Relaxed point defects in KBa3ZnTa3N8 (P21/c)

Each is one defect in a periodic cell, named by the atoms that it adds and removes. Nearby atoms may have rearranged, and its site needn't be the most stable one. Unless it was free, the lattice is the bulk crystal's, which may come from another functional.

N in place of one Ta atom (Ba24K8N65Ta23Zn8, charge -4), loosely relaxed in r2SCAN:
128
Lattice="11.8592 0 0.001 0 11.9212 0 -0.2414 0 16.3683" pbc="T T T"
N 6.208 2.923 0.029
N 9.264 3.647 0.099
N 3.326 3.439 0.318
N 11.424 8.673 0.492
Ba 4.348 11.037 0.592
Ba 10.274 10.998 0.585
Ba 10.646 6.055 0.791
N 5.442 8.706 0.752
Zn 1.534 3.561 1.11
Ta 1.335 8.902 1.113
Ta 7.263 8.867 1.203
N 1.588 10.885 1.225
Zn 7.671 3.462 1.264
Ba 4.405 6.346 1.284
N 7.592 10.841 1.324
N 6.83 5.098 2.036
N 1.329 1.825 2.153
N 0.857 5.024 2.213
N 7.867 1.79 2.385
Ba 4.829 3.053 2.515
Ba 10.572 2.882 2.552
Ta 1.173 0.074 2.782
Ta 7.274 0.085 2.881
N 1.639 8.032 2.897
N 5.303 0.201 3.023
N 7.537 8.028 2.983
N 11.098 11.794 3.08
K 10.177 8.885 3.306
Ta 7.63 6.131 3.398
Ta 1.636 6.168 3.484
K 4.177 9.154 3.5
N 9.519 5.59 3.658
N 3.477 5.571 3.842
N 2.33 11.64 4.355
N 8.232 11.441 4.534
K 1.65 3.056 4.602
Ta 4.198 0.312 4.654
Ta 10.115 0.121 4.752
K 7.51 2.964 4.843
N 6.56 5.929 5.047
N 10.217 2.026 5.143
N 0.602 6.097 5.149
N 4.227 2.175 5.206
Ta 10.503 6.073 5.312
Ta 4.614 6.095 5.374
Ba 1.115 8.905 5.683
Ba 7.109 8.863 5.656
N 10.092 7.819 5.906
N 4.35 7.88 5.932
N 4.947 11.121 5.957
N 11.017 11.062 6.089
N 10.181 4.884 6.834
Ta 10.294 2.88 6.939
Ta 4.351 3.003 7.025
N 4.246 5.003 6.95
Zn 10.135 9.561 6.98
Zn 4.232 9.662 7.035
Ba 7.197 0.221 7.148
Ba 1.486 0.272 7.06
Ba 1.408 4.856 7.579
Ba 7.362 4.938 7.564
N 6.004 2.591 7.776
N 0.004 2.443 7.865
N 2.491 9.695 8.002
N 8.471 9.836 7.981
N 8.897 2.316 8.073
N 2.977 2.37 8.163
N 11.387 9.362 8.63
N 5.544 9.571 8.594
Ba 10.134 7.029 8.672
Ba 4.239 7.199 8.754
Ba 10.384 11.846 9.167
N 1.34 7.03 9.299
N 7.515 7.191 9.274
Ta 1.247 9.012 9.307
Ta 7.258 9.153 9.282
Ba 4.399 0.096 9.413
Zn 1.393 2.348 9.399
Zn 7.216 2.505 9.352
N 6.913 0.76 10.144
N 1.026 0.578 10.165
N 1.125 4.083 10.318
N 7.602 4.229 10.283
Ba 10.144 3.246 10.519
Ta 0.825 5.887 10.881
Ta 7.135 6.007 10.851
N 5.286 6.125 10.868
N 7.622 9.834 11.121
N 10.734 6.047 11.223
N 1.404 9.587 11.212
Ba 3.798 4.222 11.502
K 10.16 8.94 11.499
Ta 1.612 11.465 11.63
Ta 7.637 11.71 11.574
N 9.509 0.403 11.837
N 3.5 11.9 11.904
K 3.84 8.003 12.187
N 1.874 6.161 12.397
K 0.841 2.771 12.736
K 7.167 2.991 12.72
N 7.987 6.427 12.657
Ta 9.826 5.821 12.954
N 6.561 11.901 13.217
N 9.874 3.886 13.336
N 0.53 11.757 13.271
Ta 4.617 11.65 13.487
Ta 10.443 11.804 13.5
Ba 7.079 8.923 13.712
N 4.707 5.699 13.867
Ba 0.759 8.717 13.876
N 4.588 4.299 14.041
N 9.933 10.096 14.134
N 4.458 9.919 14.223
N 10.64 6.831 14.349
N 4.11 0.966 14.898
Ba 1.978 5.518 14.911
N 10.174 1.091 15.023
Ta 10.241 3.087 15.123
N 4.519 6.373 15.13
Ba 6.997 5.498 15.264
Zn 4.14 8.323 15.344
Zn 9.85 8.401 15.268
Ta 4.372 2.906 15.402
Ba 7.381 0.912 15.721
Ba 1.349 1.053 15.691
N 0.119 3.484 15.76
N 2.249 8.282 16.124
N 8.11 8.132 16.184

N in place of one Ta atom (Ba24K8N65Ta23Zn8, charge -6), loosely relaxed in r2SCAN:
128
Lattice="11.8592 0 0.001 0 11.9212 0 -0.2414 0 16.3683" pbc="T T T"
N 9.349 3.689 0.099
N 11.357 8.645 0.511
N 3.495 3.348 0.589
Ba 10.212 10.957 0.553
Ba 10.724 6.031 0.752
Ba 4.252 10.999 0.777
N 5.4 8.719 0.915
Zn 7.573 3.472 0.97
Zn 1.626 3.531 1.168
Ba 4.424 6.202 1.15
Ta 1.255 8.87 1.154
Ta 7.244 8.897 1.219
N 1.479 10.861 1.2
N 7.545 10.867 1.39
N 6.878 5.065 1.964
N 1.27 1.777 2.169
N 7.695 1.874 2.247
N 0.85 4.97 2.264
Ba 10.545 2.868 2.454
Ba 4.924 3.112 2.739
Ta 1.096 0.027 2.773
Ta 7.22 0.165 2.871
N 1.475 8.031 2.967
N 7.643 8.007 2.96
N 5.26 0.274 3.052
N 11.012 11.776 3.055
Ta 7.648 6.101 3.341
K 10.235 8.869 3.297
Ta 1.617 6.156 3.501
K 4.114 9.019 3.492
N 9.522 5.535 3.658
N 3.486 5.636 3.839
N 2.285 11.526 4.319
K 1.513 3.025 4.605
N 8.196 11.619 4.553
Ta 4.123 0.269 4.651
Ta 10.118 0.151 4.757
K 7.703 3.006 4.805
N 6.57 5.88 4.99
N 10.344 2.048 5.142
N 4.072 2.123 5.242
N 0.611 6.04 5.184
Ta 10.508 6.045 5.303
Ta 4.637 6.092 5.367
Ba 7.124 8.854 5.612
Ba 1.105 8.916 5.7
N 10.096 7.799 5.886
N 4.937 11.08 5.911
N 4.411 7.873 5.956
N 11.021 11.048 6.062
N 10.147 4.861 6.82
N 4.251 4.985 6.933
Ta 10.321 2.871 6.963
Ta 4.339 2.982 7.027
Zn 10.127 9.55 6.96
Ba 7.13 0.21 7.138
Ba 1.473 0.302 7.105
Zn 4.255 9.667 7.052
Ba 7.362 4.915 7.547
Ba 1.448 4.841 7.612
N 6.009 2.562 7.747
N 0.023 2.487 7.919
N 8.474 9.907 7.942
N 2.521 9.734 8.031
N 8.908 2.28 8.074
N 2.994 2.352 8.185
Ba 10.262 6.988 8.642
N 11.405 9.368 8.576
N 5.574 9.557 8.582
Ba 4.233 7.188 8.742
N 7.709 7.193 9.164
Ta 7.304 9.133 9.234
Ba 10.326 11.815 9.203
N 1.385 7.071 9.288
Ta 1.248 9.046 9.306
Zn 7.198 2.497 9.368
Ba 4.387 0.129 9.512
Zn 1.454 2.383 9.469
N 1.043 0.588 10.148
N 6.898 0.768 10.203
N 1.223 4.127 10.345
N 7.535 4.245 10.269
Ba 10.192 3.252 10.556
Ta 7.262 6.094 10.797
Ta 0.903 5.931 10.893
N 5.481 6.547 10.886
N 7.668 9.815 11.067
N 10.813 6.035 11.203
N 1.308 9.614 11.214
K 10.146 8.893 11.562
Ta 1.578 11.479 11.646
Ta 7.61 11.665 11.608
Ba 4.059 4.621 11.829
N 9.465 0.405 11.877
K 3.743 8.302 12.026
N 3.458 11.827 12.003
N 1.89 6.346 12.419
N 8.156 6.465 12.568
K 1.046 2.786 12.737
K 7.197 2.997 12.79
Ta 9.932 5.81 12.953
N 6.488 11.738 13.229
N 9.967 3.868 13.321
N 0.535 11.834 13.279
Ta 10.457 11.823 13.52
Ba 6.787 8.666 13.566
Ta 4.56 11.579 13.619
N 4.975 6.363 13.749
N 3.359 3.356 13.921
Ba 0.79 8.709 13.92
N 10.03 10.101 14.137
N 4.317 9.843 14.274
N 10.686 6.836 14.373
Ba 2.032 5.451 14.889
N 10.175 1.087 15.061
Ta 10.296 3.085 15.129
N 4.622 6.446 15.091
N 4.265 0.756 15.206
Ba 7.099 5.63 15.175
Zn 9.784 8.4 15.206
Ta 4.293 2.76 15.43
Zn 4.079 8.338 15.506
Ba 7.329 0.846 15.649
N 6.189 3.138 15.649
Ba 1.374 1.064 15.681
N 0.162 3.466 15.816
N 8.028 8.273 16.1
N 2.18 8.195 16.206

N in place of one Ta atom (Ba24K8N65Ta23Zn8, charge +3, atomic moments summing to 0.6 μB), loosely relaxed in r2SCAN:
128
Lattice="11.8592 0 0.001 0 11.9212 0 -0.2414 0 16.3683" pbc="T T T"
N 2.615 8.406 0.074
N 3.351 3.647 0.227
N 9.335 3.822 0.289
N 11.507 8.497 0.378
Ba 10.153 10.829 0.489
N 5.55 8.6 0.581
Ba 4.319 10.912 0.702
Zn 1.625 3.879 0.973
Ba 4.49 6.212 1.069
Ta 7.334 8.8 1.122
Zn 7.602 3.475 1.196
Ba 10.264 6.28 1.251
Ta 1.24 8.841 1.284
N 7.562 10.785 1.266
N 1.226 10.924 1.544
N 6.763 5.016 2.131
N 7.517 1.73 2.26
N 0.691 4.861 2.286
N 0.592 11.762 2.281
N 1.541 1.452 2.586
Ba 10.599 2.987 2.598
Ba 4.841 3.085 2.569
N 7.773 7.9 2.837
N 11.327 11.658 2.878
Ta 7.253 11.873 2.854
N 1.322 7.891 2.994
N 2.638 1.137 3.057
N 5.367 11.533 3.274
Ta 1.561 6.018 3.517
Ta 7.588 6.067 3.459
K 4.171 8.876 3.474
K 10.288 8.883 3.543
N 9.408 5.365 3.845
N 3.469 5.575 3.75
Ta 3.948 0.306 4.406
N 8.422 11.396 4.402
Ta 10.285 0.056 4.621
K 7.637 2.961 4.754
K 1.49 2.919 4.945
N 6.48 6.116 5.079
N 0.595 5.871 5.201
N 4.574 1.895 5.281
N 10.29 1.87 5.291
Ta 10.482 5.905 5.437
Ta 4.535 6.05 5.377
N 3.296 10.887 5.541
Ba 7.252 8.797 5.611
Ba 1.262 8.672 5.828
N 11.147 10.827 5.791
N 10.067 7.648 6.013
N 4.09 7.762 6.027
N 4.296 4.838 6.904
Zn 10.279 9.455 6.94
Zn 4.095 9.672 6.899
Ba 7.381 0.277 6.97
Ta 4.525 2.844 7.031
N 10.123 4.752 6.976
Ta 10.406 2.77 7.09
Ba 1.365 0.032 7.321
Ba 7.365 4.996 7.532
Ba 1.546 4.91 7.659
N 0.278 2.577 7.757
N 6.215 2.584 7.797
N 5.764 9.782 7.989
N 8.67 9.77 8.012
N 3.252 2.16 8.273
N 9.196 2 8.377
N 11.619 9.278 8.434
N 2.776 9.615 8.491
Ba 4.293 7.192 8.745
Ba 10.17 6.973 8.827
Ta 7.222 9.225 9.09
N 7.247 7.231 9.303
Zn 1.577 2.37 9.358
Zn 7.508 2.48 9.387
Ba 4.467 11.785 9.443
Ta 1.286 8.978 9.481
Ba 10.238 11.53 9.474
N 1.532 6.999 9.556
N 0.757 0.826 10.24
N 7.454 4.339 10.278
N 1.614 4.079 10.417
N 6.58 1.232 10.613
Ba 4.608 3.273 10.602
Ba 10.564 2.974 10.751
N 7.333 10.122 10.847
Ta 7.05 6.072 10.905
Ta 1.171 5.79 11.05
N 11.059 5.722 11.203
N 1.118 9.831 11.283
N 5.134 6.082 11.356
K 3.805 8.852 11.748
K 9.94 8.959 11.734
Ta 1.453 11.715 11.656
Ta 7.405 11.871 11.705
N 3.367 0.178 11.939
N 9.296 0.478 12.009
N 8.163 6.597 12.46
N 2.207 6.204 12.703
K 7.294 3.032 12.81
Ta 9.96 5.853 12.816
K 1.671 2.914 12.949
Ta 4.105 5.767 13.018
N 0.476 0.15 13.344
N 6.371 11.729 13.371
N 4.289 3.88 13.45
Ta 10.384 0.036 13.6
N 9.771 4.06 13.575
Ta 4.412 11.78 13.588
Ba 6.811 8.951 13.763
N 10.851 7.021 14.003
Ba 0.937 9.225 13.99
N 4.009 10.069 14.243
N 10.074 10.196 14.208
N 4.783 6.796 14.461
N 4.073 1.076 15.104
Ba 1.109 5.969 15.14
Zn 9.931 8.341 15.096
N 10.033 1.162 15.175
Ba 7.257 5.596 15.16
Ta 4.355 3.04 15.257
Ta 10.22 3.152 15.273
Zn 4.039 8.402 15.306
Ba 7.254 0.942 15.747
Ba 1.318 1.094 15.833
N 0.156 3.457 15.824
N 6.067 3.272 15.983
N 8.23 8.156 16.086

N in place of one Ta atom (Ba24K8N65Ta23Zn8, charge +1, atomic moments summing to 0.5 μB), loosely relaxed in r2SCAN:
128
Lattice="11.8592 0 0.001 0 11.9212 0 -0.2414 0 16.3683" pbc="T T T"
N 9.108 3.708 0.027
N 5.498 8.682 0.501
N 11.432 8.642 0.553
Ba 10.222 11.006 0.602
Ba 4.421 11.107 0.632
Ba 4.37 6.252 0.988
Ba 10.386 6.222 1.093
Ta 1.364 8.877 1.101
Zn 1.532 3.41 1.173
Ta 7.246 8.895 1.189
N 1.62 10.852 1.251
N 7.513 10.893 1.255
Zn 7.782 3.677 1.472
N 1.066 5.171 1.816
N 6.741 5.208 1.936
N 1.766 1.814 2.241
N 7.601 1.911 2.272
Ba 4.671 2.851 2.456
Ba 10.65 2.872 2.617
Ta 1.308 0.067 2.815
Ta 7.219 0.125 2.827
N 1.73 8.019 2.867
N 7.427 8.07 2.999
N 5.286 0.081 3.113
N 11.215 0.064 3.101
Ta 1.704 6.141 3.329
Ta 7.516 6.171 3.395
K 4.274 8.974 3.457
K 10.04 9.028 3.452
N 3.527 5.525 3.708
N 9.398 5.613 3.671
N 2.348 11.455 4.409
N 8.277 11.534 4.421
Ta 4.213 0.127 4.758
Ta 10.142 0.169 4.763
K 1.735 3.07 4.76
K 7.5 2.968 4.866
N 0.553 5.949 4.922
N 6.513 5.928 5.067
N 10.191 2.063 5.195
N 4.219 1.988 5.306
Ta 4.557 5.974 5.35
Ta 10.485 6.043 5.298
Ba 1.129 8.869 5.593
Ba 7.033 8.824 5.734
N 4.182 7.703 5.967
N 10.165 7.778 5.952
N 5.01 10.938 6.061
N 10.902 11.043 6.144
N 4.173 4.816 6.895
N 10.191 4.879 6.854
Ba 1.425 0.257 7.029
Ta 10.437 2.896 6.986
Zn 4.161 9.419 7.009
Ba 7.248 0.177 7.149
Ta 4.475 2.847 7.074
Zn 10.135 9.47 7.064
Ba 1.446 5.06 7.536
N 0.344 2.673 7.613
N 6.262 2.68 7.641
Ba 7.457 4.988 7.581
N 2.446 9.684 7.97
N 8.434 9.593 8.144
N 9.251 2.22 8.313
N 3.352 2.104 8.439
N 5.455 9.179 8.6
N 11.4 9.233 8.71
Ba 10.128 6.955 8.82
Ba 4.27 6.839 8.864
Zn 1.579 2.421 9.289
Zn 7.518 2.409 9.281
Ta 1.303 9.014 9.341
Ba 10.274 11.659 9.269
Ta 7.134 8.974 9.405
Ba 4.217 11.491 9.407
N 1.577 7.047 9.545
N 7.349 7 9.591
N 6.686 0.775 10.055
N 0.705 0.888 10.227
N 1.42 4.122 10.342
N 7.493 4.073 10.396
Ba 10.606 3.056 10.649
Ba 4.681 2.903 10.75
Ta 1.16 5.843 11.039
Ta 7.076 5.768 11.099
N 1.669 9.928 11.078
N 7.156 9.836 11.219
N 11.068 5.992 11.318
N 5.132 5.672 11.425
Ta 7.364 11.746 11.538
Ta 1.486 11.79 11.608
K 9.767 8.819 11.655
N 9.261 0.29 11.842
K 4.126 8.775 11.851
N 3.302 0.577 11.965
N 2.226 6.091 12.699
N 8.142 6.161 12.722
K 7.696 2.857 12.844
K 1.559 2.963 12.941
Ta 10.048 5.739 12.984
Ta 4.096 5.612 13.106
N 6.341 0.26 13.173
N 0.367 11.821 13.238
N 10.26 3.851 13.426
Ta 4.421 0.213 13.537
Ta 10.27 11.8 13.498
N 4.189 3.712 13.761
Ba 0.864 8.983 13.755
Ba 6.881 9.309 14.02
N 9.912 10.064 14.142
N 4.732 6.93 14.286
N 4.101 10.399 14.267
N 10.752 6.829 14.366
N 9.872 1.085 15.005
N 4.079 1.579 14.986
N 4.189 3.04 15.017
Ta 10.242 3.013 15.211
Zn 3.989 8.561 15.211
Ba 1.171 5.698 15.272
Ba 7.092 5.78 15.323
Zn 9.933 8.393 15.264
Ba 1.394 0.875 15.647
Ba 7.03 1.357 15.863
N 0.121 3.177 15.958
N 5.046 3.554 16.06
N 2.222 8.21 16.058
N 3.499 3.739 16.156
N 8.206 8.161 16.263

N in place of one Ta atom (Ba24K8N65Ta23Zn8, charge -1, atomic moments summing to 0.7 μB), loosely relaxed in r2SCAN:
128
Lattice="11.8592 0 0.001 0 11.9212 0 -0.2414 0 16.3683" pbc="T T T"
N 9.265 3.797 0.084
N 3.425 3.692 0.295
N 5.627 8.464 0.254
N 11.524 8.634 0.47
Ba 4.398 10.924 0.595
Ba 10.219 10.892 0.621
Ba 10.571 6.151 1.053
Ta 7.254 8.821 1.142
Ta 1.415 8.851 1.108
Zn 1.632 3.533 1.164
Zn 7.601 3.516 1.158
Ba 4.363 6.27 1.233
N 1.672 10.824 1.242
N 7.42 10.814 1.261
N 6.748 5.053 2.05
N 1.536 1.779 2.187
N 7.655 1.801 2.185
N 0.855 4.975 2.241
Ba 10.643 2.841 2.461
Ba 4.759 2.999 2.64
Ta 1.249 0.027 2.797
Ta 7.187 0.091 2.815
N 1.695 7.966 2.862
N 5.228 0.177 3.015
N 7.28 8.017 2.96
N 11.156 11.83 3.049
Ta 7.532 6.133 3.397
K 10.008 8.95 3.387
Ta 1.656 6.123 3.503
N 9.45 5.703 3.641
K 4.222 9.023 3.553
N 3.512 5.525 3.822
N 2.313 11.485 4.403
N 8.248 11.558 4.431
Ta 4.172 0.186 4.685
Ta 10.142 0.172 4.719
K 1.563 3.026 4.695
K 7.634 2.989 4.774
N 10.3 2.071 5.122
N 6.553 5.885 5.082
N 0.593 6.114 5.147
N 4.13 2.034 5.293
Ta 10.484 6.101 5.304
Ta 4.607 6.017 5.406
Ba 7.063 8.809 5.728
Ba 1.097 8.947 5.655
N 10.097 7.836 5.922
N 5.012 10.969 5.918
N 4.314 7.779 5.989
N 10.946 11.088 6.095
N 10.129 4.895 6.803
Ta 10.383 2.91 6.942
N 4.236 4.894 6.964
Zn 4.21 9.557 7.033
Zn 10.13 9.557 7.012
Ba 7.216 0.188 7.115
Ba 1.438 0.319 7.073
Ta 4.407 2.902 7.069
Ba 7.416 4.924 7.589
Ba 1.472 4.998 7.612
N 6.142 2.602 7.703
N 0.202 2.655 7.75
N 8.458 9.743 8.047
N 2.49 9.761 7.991
N 9.081 2.248 8.153
N 3.188 2.265 8.384
N 5.522 9.417 8.617
N 11.406 9.363 8.634
Ba 10.153 7.025 8.716
Ba 4.293 7.064 8.823
Ba 10.264 11.771 9.24
Zn 7.376 2.432 9.333
Ta 1.28 9.079 9.316
Ta 7.233 9.08 9.347
Zn 1.465 2.453 9.398
N 1.439 7.108 9.436
N 7.479 7.117 9.4
Ba 4.314 11.717 9.46
N 6.796 0.739 10.12
N 0.742 0.844 10.277
N 7.595 4.133 10.357
N 1.408 4.162 10.439
Ba 10.395 3.175 10.599
Ba 4.358 3.49 10.771
N 5.256 5.899 11.031
Ta 7.122 5.898 10.952
Ta 0.952 5.955 10.999
N 1.523 9.861 11.138
N 10.816 6.01 11.202
N 7.54 9.844 11.179
K 10.123 8.929 11.558
Ta 1.511 11.726 11.649
Ta 7.514 11.735 11.59
N 9.355 0.448 11.928
N 3.363 0.442 11.986
K 3.817 8.068 11.964
N 1.732 6.504 12.614
K 7.472 2.962 12.845
N 8.012 6.319 12.758
K 1.391 2.941 12.856
Ta 9.916 5.807 12.94
N 6.404 0.014 13.223
N 0.439 11.823 13.309
N 10.073 3.898 13.378
Ta 4.467 11.793 13.507
Ta 10.354 11.852 13.552
N 3.978 4.237 13.66
N 4.104 5.51 13.708
Ba 0.889 8.932 13.795
Ba 7.05 9.054 13.786
N 4.195 10.005 14.073
N 9.889 10.119 14.168
N 10.711 6.825 14.337
N 4.493 6.324 14.561
Ba 1.367 5.68 15.025
N 4.094 1.059 15.052
N 10.074 1.11 15.109
Ta 10.273 3.105 15.178
Zn 4.02 8.374 15.168
Zn 9.982 8.387 15.235
Ta 4.321 3.021 15.325
Ba 7.225 5.75 15.374
Ba 1.325 0.972 15.742
Ba 7.333 0.97 15.707
N 6.068 3.261 15.901
N 0.149 3.37 15.883
N 2.343 8.146 16.14
N 8.356 8.171 16.354

N in place of one Ta atom (Ba24K8N65Ta23Zn8, charge -3, atomic moments summing to 0.6 μB), loosely relaxed in r2SCAN:
128
Lattice="11.8592 0 0.001 0 11.9212 0 -0.2414 0 16.3683" pbc="T T T"
N 9.241 3.678 0.074
N 3.343 3.552 0.324
N 11.406 8.646 0.512
Ba 10.253 10.964 0.591
Ba 4.386 11.089 0.619
N 5.408 8.696 0.714
Ba 10.631 6.05 0.876
Zn 1.555 3.536 1.138
Ta 1.341 8.856 1.071
Ta 7.225 8.868 1.199
N 1.62 10.834 1.185
Zn 7.663 3.47 1.279
Ba 4.363 6.338 1.283
N 7.537 10.846 1.32
N 6.818 5.118 2.014
N 1.406 1.77 2.138
N 0.828 4.953 2.27
N 7.893 1.795 2.358
Ba 10.599 2.826 2.5
Ba 4.801 3.076 2.573
Ta 1.209 0.013 2.754
N 1.693 7.96 2.822
Ta 7.281 0.105 2.883
N 5.318 0.289 3.038
N 7.484 8.043 2.983
N 11.135 11.759 3.076
K 10.137 8.894 3.32
Ta 7.612 6.145 3.389
Ta 1.643 6.128 3.494
K 4.187 9.125 3.503
N 9.509 5.629 3.642
N 3.486 5.529 3.84
N 2.358 11.509 4.313
N 8.263 11.465 4.523
K 1.542 3.02 4.624
Ta 4.184 0.278 4.656
Ta 10.154 0.12 4.753
K 7.601 2.98 4.841
N 6.554 5.916 5.039
N 10.285 2.029 5.114
N 0.61 6.14 5.157
N 4.06 2.11 5.296
Ta 10.506 6.087 5.303
Ta 4.61 6.075 5.38
Ba 1.138 8.928 5.666
Ba 7.103 8.858 5.68
N 10.076 7.821 5.908
N 4.333 7.858 5.934
N 4.986 11.073 5.914
N 11.036 11.076 6.115
N 10.186 4.876 6.808
Ta 10.347 2.876 6.92
N 4.252 4.987 6.959
Zn 10.149 9.554 6.982
Zn 4.234 9.652 7.026
Ba 7.211 0.204 7.139
Ba 1.54 0.305 7.053
Ta 4.365 2.989 7.07
Ba 1.438 4.892 7.583
Ba 7.39 4.954 7.552
N 6.088 2.604 7.682
N 0.1 2.485 7.794
N 2.502 9.709 8.001
N 8.498 9.823 8.011
N 8.979 2.28 8.078
N 3.09 2.374 8.331
N 11.404 9.332 8.629
N 5.565 9.551 8.564
Ba 10.146 7.015 8.675
Ba 4.269 7.19 8.758
Ba 10.379 11.83 9.153
Zn 7.25 2.506 9.312
N 1.39 7.031 9.343
N 7.529 7.189 9.307
Ta 1.266 9.012 9.309
Ta 7.263 9.147 9.292
Zn 1.401 2.361 9.404
Ba 4.403 0.047 9.451
N 6.904 0.781 10.131
N 0.964 0.614 10.188
N 1.089 4.092 10.317
N 7.636 4.223 10.266
Ba 10.171 3.225 10.528
Ta 0.831 5.888 10.908
Ta 7.142 5.983 10.859
N 5.29 6.069 10.865
N 7.574 9.853 11.136
N 10.742 6.089 11.249
N 1.429 9.617 11.206
Ba 3.812 4.136 11.394
K 10.128 8.969 11.465
Ta 1.584 11.498 11.634
Ta 7.607 11.734 11.573
N 3.456 0.078 11.929
N 9.482 0.4 11.851
K 3.824 7.973 12.183
N 1.886 6.096 12.435
K 7.18 3.009 12.717
N 7.966 6.388 12.696
K 0.895 2.785 12.751
Ta 9.829 5.821 12.965
N 6.517 0.029 13.21
N 9.904 3.883 13.335
N 0.497 11.755 13.278
Ta 4.576 11.715 13.5
Ta 10.414 11.804 13.513
Ba 7.049 8.961 13.713
N 4.627 5.73 13.835
Ba 0.718 8.76 13.833
N 4.573 4.346 13.997
N 9.907 10.09 14.144
N 4.409 9.98 14.227
N 10.641 6.806 14.38
N 4.071 1.046 14.911
Ba 1.801 5.552 14.949
N 10.147 1.095 15.038
N 4.518 6.414 15.024
Ta 10.241 3.093 15.126
Ba 7.065 5.542 15.323
Zn 4.084 8.373 15.33
Zn 9.834 8.377 15.274
Ta 4.369 2.975 15.415
Ba 7.377 0.939 15.714
Ba 1.337 1.02 15.693
N 0.12 3.453 15.789
N 2.199 8.167 16.056
N 8.091 8.136 16.194
N 5.98 2.981 16.354

N in place of one Ta atom (Ba24K8N65Ta23Zn8, charge -5, atomic moments summing to 0.7 μB), loosely relaxed in r2SCAN:
128
Lattice="11.8592 0 0.001 0 11.9212 0 -0.2414 0 16.3683" pbc="T T T"
N 9.337 3.687 0.105
N 3.494 3.416 0.547
N 11.352 8.652 0.513
Ba 10.186 10.948 0.559
Ba 10.721 6.033 0.789
Ba 4.281 10.985 0.763
N 5.388 8.645 0.854
Zn 7.561 3.466 0.989
Ta 1.254 8.865 1.145
Zn 1.63 3.526 1.167
Ba 4.419 6.172 1.167
Ta 7.226 8.859 1.201
N 1.508 10.849 1.199
N 7.486 10.838 1.369
N 6.862 5.052 1.982
N 1.311 1.775 2.165
N 7.683 1.849 2.227
N 0.871 4.976 2.26
Ba 10.554 2.856 2.451
Ba 4.898 3.081 2.723
Ta 1.114 0.024 2.767
Ta 7.205 0.142 2.859
N 7.634 7.994 2.946
N 5.248 0.268 3.05
N 1.465 8.033 2.959
N 11.026 11.795 3.041
K 10.226 8.877 3.313
Ta 7.648 6.093 3.35
Ta 1.624 6.165 3.503
K 4.097 9.026 3.503
N 9.521 5.524 3.662
N 3.506 5.669 3.826
N 2.282 11.517 4.328
N 8.2 11.599 4.529
K 1.499 3.02 4.618
Ta 10.119 0.149 4.745
Ta 4.119 0.263 4.657
K 7.693 2.997 4.797
N 6.571 5.893 5
N 10.33 2.043 5.148
N 4.065 2.118 5.247
N 0.616 6.038 5.182
Ta 10.512 6.039 5.307
Ta 4.64 6.099 5.377
Ba 7.126 8.853 5.619
Ba 1.109 8.917 5.709
N 10.099 7.791 5.891
N 4.95 11.078 5.91
N 4.416 7.878 5.966
N 11.021 11.041 6.045
N 10.159 4.863 6.83
N 4.249 4.985 6.936
Ta 10.322 2.871 6.969
Ta 4.34 2.982 7.031
Zn 10.13 9.551 6.956
Ba 7.141 0.218 7.136
Ba 1.469 0.302 7.111
Zn 4.259 9.676 7.058
Ba 1.454 4.849 7.613
Ba 7.371 4.924 7.554
N 6.019 2.573 7.738
N 0.03 2.492 7.92
N 8.48 9.902 7.945
N 2.531 9.736 8.043
N 8.915 2.291 8.092
N 3.007 2.353 8.205
N 11.415 9.366 8.563
N 5.579 9.571 8.591
Ba 10.247 6.995 8.651
Ba 4.249 7.2 8.752
N 7.683 7.2 9.185
Ta 7.308 9.146 9.243
Ba 10.33 11.81 9.212
N 1.388 7.068 9.293
Ta 1.251 9.043 9.306
Zn 7.196 2.51 9.368
Ba 4.386 0.118 9.516
Zn 1.452 2.385 9.469
N 1.028 0.604 10.17
N 6.886 0.788 10.208
N 7.524 4.255 10.283
N 1.256 4.132 10.36
Ba 10.189 3.245 10.563
Ta 7.246 6.099 10.817
Ta 0.913 5.933 10.901
N 5.457 6.522 10.917
N 7.685 9.84 11.069
N 10.822 6.027 11.206
N 1.303 9.616 11.213
K 10.155 8.897 11.546
Ta 7.614 11.691 11.606
Ba 4.012 4.563 11.739
Ta 1.569 11.479 11.652
N 9.464 0.434 11.882
K 3.751 8.317 12.023
N 3.452 11.826 12.011
N 1.908 6.35 12.425
N 8.161 6.491 12.58
K 1.051 2.76 12.731
K 7.189 3.001 12.786
Ta 9.936 5.817 12.953
N 6.493 11.745 13.232
N 9.95 3.879 13.334
N 0.518 11.808 13.288
Ta 10.44 11.821 13.523
Ba 6.875 8.759 13.581
Ta 4.563 11.582 13.614
N 5.002 6.319 13.759
N 3.38 3.41 13.895
Ba 0.783 8.719 13.905
N 9.981 10.097 14.127
N 4.345 9.841 14.272
N 10.708 6.825 14.379
Ba 1.951 5.441 14.883
N 4.687 6.476 15.044
N 10.166 1.084 15.065
Ta 10.287 3.083 15.134
N 4.241 0.768 15.195
Ba 7.179 5.619 15.192
Zn 9.807 8.389 15.21
Ta 4.288 2.776 15.405
Zn 4.028 8.347 15.489
N 6.177 3.16 15.647
Ba 7.326 0.868 15.652
Ba 1.358 1.048 15.682
N 0.155 3.458 15.821
N 8.049 8.258 16.104
N 2.161 8.156 16.191
